Relaxed structures: Ta3MoZn8

In Ta3MoZn8, one Zn atom in 24 (site 1 of 4) was replaced by Cu or Ga. All runs used one cell of 36 atoms, in which the atoms and the lattice relaxed.

Ta3MoZn8 (P3m1), relaxed in HSE06:
{"group": "P3m1", "cell": {"a": 5.006, "c": 8.051}, "sites": [["Mo", "1b", "1/3", "2/3", 0.8693], ["Ta", "1a", 0, 0, 0.0025], ["Ta", "1a", 0, 0, 0.3689], ["Ta", "1b", "1/3", "2/3", 0.5123], ["Zn", "1c", "2/3", "1/3", 0.4377], ["Zn", "1c", "2/3", "1/3", 0.938], ["Zn", "3d", 0.0119, 0.506, 0.1874], ["Zn", "3d", 0.3221, 0.161, 0.6891]]}

Ta3MoZn8 (P3m1), relaxed in HISS:
{"group": "P3m1", "cell": {"a": 4.986, "c": 8.025}, "sites": [["Mo", "1b", "1/3", "2/3", 0.8696], ["Ta", "1a", 0, 0, 0.002], ["Ta", "1a", 0, 0, 0.3689], ["Ta", "1b", "1/3", "2/3", 0.5124], ["Zn", "1c", "2/3", "1/3", 0.4377], ["Zn", "1c", "2/3", "1/3", 0.9381], ["Zn", "3d", 0.0117, 0.5059, 0.1875], ["Zn", "3d", 0.3222, 0.1611, 0.689]]}

Cu substituting for Zn (site 1 of 4) in Ta3MoZn8 (P3m1), 1 in 24, relaxed in r2SCAN:
{"group": "P31m", "cell": {"a": 8.608, "c": 7.999}, "sites": [["Cu", "1a", 0, 0, 0.4386], ["Mo", "3c", 0, 0.6671, 0.8705], ["Ta", "3c", 0, 0.3324, 0.3693], ["Ta", "3c", 0, 0.3324, 0.0019], ["Ta", "3c", 0, 0.6675, 0.5109], ["Zn", "1a", 0, 0, 0.938], ["Zn", "2b", "1/3", "2/3", 0.4379], ["Zn", "2b", "1/3", "2/3", 0.9379], ["Zn", "3c", 0, 0.1707, 0.6855], ["Zn", "3c", 0, 0.8289, 0.1912], ["Zn", "6d", 0.1608, 0.667, 0.1873], ["Zn", "6d", 0.1612, 0.4941, 0.689]]}

Cu substituting for Zn (site 1 of 4) in Ta3MoZn8 (P3m1), 1 in 24, relaxed in PBEsol:
{"group": "P31m", "cell": {"a": 8.568, "c": 7.956}, "sites": [["Cu", "1a", 0, 0, 0.4386], ["Mo", "3c", 0, 0.6671, 0.8705], ["Ta", "3c", 0, 0.3324, 0.3696], ["Ta", "3c", 0, 0.3325, 0.0019], ["Ta", "3c", 0, 0.6676, 0.5106], ["Zn", "1a", 0, 0, 0.9379], ["Zn", "2b", "1/3", "2/3", 0.438], ["Zn", "2b", "1/3", "2/3", 0.9378], ["Zn", "3c", 0, 0.1707, 0.6857], ["Zn", "3c", 0, 0.8289, 0.191], ["Zn", "6d", 0.1608, 0.667, 0.1871], ["Zn", "6d", 0.1612, 0.4941, 0.6892]]}

Cu substituting for Zn (site 1 of 4) in Ta3MoZn8 (P3m1), 1 in 24, relaxed in HSE06:
{"group": "P31m", "cell": {"a": 8.663, "c": 8.038}, "sites": [["Cu", "1a", 0, 0, 0.4386], ["Mo", "3c", 0, 0.6671, 0.8696], ["Ta", "3c", 0, 0.3324, 0.0021], ["Ta", "3c", 0, 0.3328, 0.3683], ["Ta", "3c", 0, 0.6672, 0.5127], ["Zn", "1a", 0, 0, 0.938], ["Zn", "2b", "1/3", "2/3", 0.4378], ["Zn", "2b", "1/3", "2/3", 0.9378], ["Zn", "3c", 0, 0.1709, 0.6852], ["Zn", "3c", 0, 0.8287, 0.1916], ["Zn", "6d", 0.1605, 0.6671, 0.1871], ["Zn", "6d", 0.1609, 0.4937, 0.6892]]}

Cu substituting for Zn (site 1 of 4) in Ta3MoZn8 (P3m1), 1 in 24, relaxed in HISS:
{"group": "P31m", "cell": {"a": 8.629, "c": 8.014}, "sites": [["Cu", "1a", 0, 0, 0.4385], ["Mo", "3c", 0, 0.667, 0.8699], ["Ta", "3c", 0, 0.3325, 0.0016], ["Ta", "3c", 0, 0.333, 0.3683], ["Ta", "3c", 0, 0.667, 0.5128], ["Zn", "1a", 0, 0, 0.9382], ["Zn", "2b", "1/3", "2/3", 0.4378], ["Zn", "2b", "1/3", "2/3", 0.938], ["Zn", "3c", 0, 0.1709, 0.6853], ["Zn", "3c", 0, 0.8288, 0.1914], ["Zn", "6d", 0.1607, 0.6671, 0.1872], ["Zn", "6d", 0.161, 0.4938, 0.6891]]}

Ga substituting for Zn (site 1 of 4) in Ta3MoZn8 (P3m1), 1 in 24, relaxed in r2SCAN:
{"group": "P31m", "cell": {"a": 8.611, "c": 8.031}, "sites": [["Ga", "1a", 0, 0, 0.4375], ["Mo", "3c", 0, 0.6663, 0.8703], ["Ta", "3c", 0, 0.3328, 0.3704], ["Ta", "3c", 0, 0.334, 0.0023], ["Ta", "3c", 0, 0.667, 0.5099], ["Zn", "1a", 0, 0, 0.938], ["Zn", "2b", "1/3", "2/3", 0.4379], ["Zn", "2b", "1/3", "2/3", 0.9381], ["Zn", "3c", 0, 0.173, 0.6923], ["Zn", "3c", 0, 0.8267, 0.1839], ["Zn", "6d", 0.1612, 0.6662, 0.1878], ["Zn", "6d", 0.1614, 0.4953, 0.6887]]}

Ga substituting for Zn (site 1 of 4) in Ta3MoZn8 (P3m1), 1 in 24, relaxed in PBEsol:
{"group": "P31m", "cell": {"a": 8.57, "c": 7.991}, "sites": [["Ga", "1a", 0, 0, 0.4375], ["Mo", "3c", 0, 0.6663, 0.8702], ["Ta", "3c", 0, 0.3328, 0.3706], ["Ta", "3c", 0, 0.3341, 0.0024], ["Ta", "3c", 0, 0.667, 0.5098], ["Zn", "1a", 0, 0, 0.9379], ["Zn", "2b", "1/3", "2/3", 0.4379], ["Zn", "2b", "1/3", "2/3", 0.938], ["Zn", "3c", 0, 0.173, 0.6926], ["Zn", "3c", 0, 0.8266, 0.1836], ["Zn", "6d", 0.1611, 0.6662, 0.1877], ["Zn", "6d", 0.1615, 0.4953, 0.6889]]}

Ga substituting for Zn (site 1 of 4) in Ta3MoZn8 (P3m1), 1 in 24, relaxed in HSE06:
{"group": "P31m", "cell": {"a": 8.663, "c": 8.069}, "sites": [["Ga", "1a", 0, 0, 0.4373], ["Mo", "3c", 0, 0.6665, 0.8694], ["Ta", "3c", 0, 0.3324, 0.3697], ["Ta", "3c", 0, 0.334, 0.0026], ["Ta", "3c", 0, 0.6673, 0.5113], ["Zn", "1a", 0, 0, 0.938], ["Zn", "2b", "1/3", "2/3", 0.4377], ["Zn", "2b", "1/3", "2/3", 0.9381], ["Zn", "3c", 0, 0.1732, 0.6923], ["Zn", "3c", 0, 0.8264, 0.1839], ["Zn", "6d", 0.1608, 0.6662, 0.1878], ["Zn", "6d", 0.1611, 0.495, 0.6888]]}

Ga substituting for Zn (site 1 of 4) in Ta3MoZn8 (P3m1), 1 in 24, relaxed in HISS:
{"group": "P31m", "cell": {"a": 8.629, "c": 8.041}, "sites": [["Ga", "1a", 0, 0, 0.4373], ["Mo", "3c", 0, 0.6665, 0.8696], ["Ta", "3c", 0, 0.3324, 0.3697], ["Ta", "3c", 0, 0.3339, 0.0021], ["Ta", "3c", 0, 0.6673, 0.5115], ["Zn", "1a", 0, 0, 0.9381], ["Zn", "2b", "1/3", "2/3", 0.4377], ["Zn", "2b", "1/3", "2/3", 0.9382], ["Zn", "3c", 0, 0.1731, 0.692], ["Zn", "3c", 0, 0.8266, 0.1842], ["Zn", "6d", 0.1609, 0.6662, 0.1878], ["Zn", "6d", 0.1611, 0.495, 0.6887]]}
